Relaxed crystal structures

Be2GeSiAs4 (I-4), relaxed in r2SCAN:
{"group": "I-4", "cell": {"a": 5.367, "c": 10.745}, "sites": [["Be", "2a", 0, 0, 0], ["Be", "2c", 0, 0.5, 0.25], ["Ge", "2b", 0, 0, 0.5], ["Si", "2d", 0, 0.5, 0.75], ["As", "8g", 0.2274, 0.2441, 0.1273]]}

Cu2CdGeSe4 (I-4), relaxed in r2SCAN:
{"group": "I-4", "cell": {"a": 5.694, "c": 11.442}, "sites": [["Cu", "2a", 0, 0, 0], ["Ge", "2b", 0, 0, 0.5], ["Cu", "2c", 0, 0.5, 0.25], ["Cd", "2d", 0, 0.5, 0.75], ["Se", "8g", 0.2333, 0.2698, 0.1181]]}
